Relaxed structures from a DFT study of a vacancy of Si next to interstitial H in Si (Fd-3m)

They can include metastable forms, forms that only their symmetry keeps from distorting, and reference structures, such as a clean host or a free molecule. Many lattices were held, and may come from another functional. Learned potentials proposed many of the starting structures, and made any amorphous part.

A supercell with the defect (1 H and 63 Si atoms, charge +1), relaxed in r2SCAN:
64
Lattice="10.8884 0 0 0 0 10.8885 0 -10.8885 0" pbc="T T T"
Si 0.697 -10.203 0.688
Si 6.133 -10.2 0.657
Si 3.398 -7.485 0.68
Si 8.85 -7.484 0.677
Si 0.675 -4.77 0.691
Si 6.13 -4.748 0.688
Si 3.4 -2.045 0.674
Si 8.847 -2.047 0.68
Si 4.798 -8.829 2.023
Si 10.223 -8.843 2.036
Si 2.051 -6.123 2.046
Si 7.49 -6.11 2.036
Si 10.209 -3.393 2.046
Si 7.503 -0.646 2.023
Si 4.74 -3.371 2.076
Si 2.074 -0.705 2.075
Si 3.443 -10.16 3.355
Si 8.87 -10.201 3.395
Si 0.697 -7.495 3.397
Si 6.131 -7.462 3.395
Si 3.394 -4.762 3.422
Si 8.839 -4.748 3.396
Si 0.682 -2.05 3.423
Si 6.173 -2.002 3.355
Si 7.503 -8.829 4.728
Si 2.074 -8.879 4.789
Si 4.764 -6.123 4.763
Si 10.205 -6.128 4.773
Si 2.013 -3.43 4.783
Si 7.453 -3.371 4.788
Si 10.208 -0.681 4.764
H 4.184 -1.258 5.343
Si 0.683 -10.228 6.132
Si 6.172 -10.159 6.084
Si 3.398 -7.477 6.128
Si 8.847 -7.486 6.13
Si 0.66 -4.783 6.142
Si 6.104 -4.761 6.132
Si 8.855 -2.046 6.129
Si 3.326 -2.118 6.202
Si 4.738 -8.879 7.453
Si 10.211 -8.851 7.476
Si 2.032 -6.132 7.496
Si 7.481 -6.122 7.476
Si 4.745 -3.43 7.515
Si 10.199 -3.412 7.497
Si 2.013 -0.699 7.516
Si 7.452 -0.704 7.452
Si 3.396 -10.227 8.846
Si 8.84 -10.202 8.83
Si 6.131 -7.494 8.83
Si 6.105 -2.047 8.846
Si 0.676 -7.496 8.853
Si 3.387 -4.783 8.868
Si 8.836 -4.769 8.853
Si 0.661 -2.059 8.868
Si 2.052 -8.851 10.206
Si 7.492 -8.842 10.192
Si 4.755 -6.128 10.211
Si 10.207 -6.125 10.208
Si 2.033 -3.412 10.219
Si 7.481 -3.392 10.206
Si 4.764 -0.68 10.209
Si 10.204 -0.689 10.212

A supercell with the defect (1 H and 63 Si atoms, charge +1), relaxed in HSE06:
64
Lattice="10.8884 0 0 0 0 10.8885 0 -10.8885 0" pbc="T T T"
Si 0.699 -10.204 0.689
Si 6.133 -10.199 0.654
Si 3.397 -7.485 0.68
Si 8.85 -7.483 0.677
Si 0.674 -4.771 0.692
Si 6.13 -4.746 0.689
Si 3.4 -2.045 0.673
Si 8.848 -2.047 0.68
Si 4.804 -8.824 2.019
Si 10.225 -8.841 2.034
Si 2.052 -6.123 2.046
Si 7.492 -6.108 2.035
Si 10.21 -3.392 2.046
Si 7.508 -0.641 2.019
Si 4.736 -3.37 2.075
Si 2.075 -0.707 2.076
Si 3.446 -10.155 3.352
Si 8.872 -10.201 3.394
Si 0.698 -7.496 3.397
Si 6.132 -7.459 3.395
Si 3.393 -4.762 3.424
Si 8.838 -4.746 3.397
Si 0.682 -2.051 3.424
Si 6.177 -1.999 3.35
Si 7.508 -8.824 4.723
Si 2.075 -8.879 4.792
Si 4.764 -6.122 4.763
Si 10.204 -6.129 4.772
Si 2.01 -3.434 4.785
Si 7.453 -3.369 4.791
Si 10.209 -0.68 4.764
H 4.18 -1.263 5.35
Si 0.683 -10.229 6.134
Si 6.177 -10.156 6.081
Si 3.398 -7.476 6.129
Si 8.847 -7.485 6.13
Si 0.658 -4.786 6.144
Si 6.103 -4.761 6.134
Si 8.856 -2.046 6.129
Si 3.32 -2.124 6.208
Si 4.735 -8.88 7.452
Si 10.211 -8.851 7.475
Si 2.032 -6.133 7.497
Si 7.481 -6.121 7.475
Si 4.744 -3.433 7.518
Si 10.198 -3.413 7.497
Si 2.01 -0.701 7.519
Si 7.453 -0.707 7.452
Si 3.395 -10.229 8.846
Si 8.838 -10.202 8.829
Si 6.13 -7.495 8.828
Si 6.104 -2.049 8.846
Si 0.675 -7.497 8.854
Si 3.385 -4.785 8.87
Si 8.835 -4.77 8.854
Si 0.658 -2.06 8.87
Si 2.052 -8.851 10.206
Si 7.493 -8.84 10.19
Si 4.756 -6.129 10.211
Si 10.208 -6.125 10.208
Si 2.032 -3.412 10.22
Si 7.481 -3.391 10.206
Si 4.764 -0.68 10.207
Si 10.204 -0.688 10.212

A supercell with the defect (1 H and 63 Si atoms, charge +1), relaxed in PBEsol:
64
Lattice="10.8884 0 0 0 0 10.8885 0 -10.8885 0" pbc="T T T"
Si 0.704 -10.205 0.693
Si 6.134 -10.199 0.659
Si 3.398 -7.489 0.684
Si 8.85 -7.484 0.678
Si 0.674 -4.77 0.692
Si 6.128 -4.742 0.691
Si 3.398 -2.046 0.675
Si 8.844 -2.047 0.684
Si 4.796 -8.834 2.03
Si 10.224 -8.844 2.036
Si 2.052 -6.124 2.048
Si 7.489 -6.109 2.036
Si 10.209 -3.392 2.048
Si 7.497 -0.65 2.03
Si 4.741 -3.361 2.086
Si 2.086 -0.703 2.088
Si 3.496 -10.199 3.395
Si 8.868 -10.201 3.394
Si 0.702 -7.499 3.397
Si 6.131 -7.462 3.395
Si 3.395 -4.761 3.423
Si 8.835 -4.744 3.397
Si 0.684 -2.048 3.424
Si 6.131 -1.951 3.393
Si 7.498 -8.834 4.731
Si 2.084 -8.891 4.784
Si 4.762 -6.125 4.765
Si 10.203 -6.13 4.774
Si 2.016 -3.428 4.784
Si 7.441 -3.36 4.782
Si 10.206 -0.681 4.765
H 4.212 -1.231 5.316
Si 6.133 -10.198 6.032
Si 0.685 -10.228 6.131
Si 3.396 -7.479 6.129
Si 8.844 -7.489 6.13
Si 0.661 -4.783 6.143
Si 6.104 -4.758 6.131
Si 8.852 -2.047 6.128
Si 3.339 -2.106 6.191
Si 4.742 -8.89 7.442
Si 7.441 -0.701 7.441
Si 10.211 -8.852 7.475
Si 2.031 -6.133 7.498
Si 7.479 -6.121 7.474
Si 4.746 -3.426 7.513
Si 10.198 -3.412 7.497
Si 2.017 -0.698 7.513
Si 3.399 -10.227 8.845
Si 8.836 -10.203 8.824
Si 6.131 -7.498 8.824
Si 6.106 -2.045 8.845
Si 0.675 -7.497 8.854
Si 3.387 -4.783 8.867
Si 8.835 -4.77 8.853
Si 0.661 -2.059 8.867
Si 2.053 -8.853 10.207
Si 7.491 -8.842 10.191
Si 4.754 -6.13 10.213
Si 10.206 -6.126 10.21
Si 2.031 -3.413 10.218
Si 7.479 -3.391 10.206
Si 4.764 -0.68 10.212
Si 10.203 -0.69 10.213

A supercell with the defect (1 H and 63 Si atoms, charge +1), relaxed in RPBE:
64
Lattice="10.8884 0 0 0 0 10.8885 0 -10.8885 0" pbc="T T T"
Si 0.705 -10.206 0.694
Si 6.135 -10.198 0.656
Si 3.398 -7.49 0.685
Si 8.85 -7.483 0.677
Si 0.674 -4.77 0.692
Si 6.128 -4.74 0.692
Si 3.4 -2.045 0.675
Si 8.843 -2.047 0.685
Si 4.799 -8.835 2.03
Si 10.226 -8.843 2.036
Si 2.052 -6.123 2.048
Si 7.49 -6.107 2.035
Si 10.21 -3.392 2.048
Si 7.497 -0.647 2.03
Si 4.742 -3.358 2.087
Si 2.088 -0.702 2.088
Si 3.5 -10.2 3.395
Si 8.87 -10.2 3.394
Si 0.703 -7.5 3.398
Si 6.133 -7.461 3.394
Si 3.396 -4.759 3.422
Si 8.834 -4.742 3.398
Si 0.685 -2.048 3.423
Si 6.131 -1.946 3.394
Si 7.498 -8.834 4.729
Si 2.087 -8.892 4.783
Si 4.764 -6.124 4.763
Si 10.202 -6.131 4.773
Si 2.014 -3.43 4.784
Si 7.44 -3.357 4.781
Si 10.208 -0.68 4.764
H 4.197 -1.245 5.329
Si 6.132 -10.199 6.029
Si 0.686 -10.228 6.13
Si 3.398 -7.479 6.128
Si 8.843 -7.49 6.13
Si 0.66 -4.785 6.143
Si 6.105 -4.757 6.129
Si 8.852 -2.046 6.127
Si 3.333 -2.111 6.196
Si 4.742 -8.89 7.441
Si 7.441 -0.7 7.44
Si 10.211 -8.853 7.475
Si 2.032 -6.135 7.497
Si 7.479 -6.121 7.474
Si 4.745 -3.429 7.515
Si 10.197 -3.413 7.496
Si 2.014 -0.699 7.515
Si 3.399 -10.227 8.844
Si 8.836 -10.204 8.824
Si 6.13 -7.498 8.823
Si 6.106 -2.044 8.843
Si 0.675 -7.497 8.854
Si 3.386 -4.784 8.869
Si 8.835 -4.769 8.853
Si 0.659 -2.059 8.868
Si 2.053 -8.853 10.207
Si 7.492 -8.841 10.189
Si 4.756 -6.131 10.214
Si 10.207 -6.125 10.209
Si 2.031 -3.413 10.219
Si 7.479 -3.39 10.206
Si 4.764 -0.679 10.21
Si 10.202 -0.689 10.215
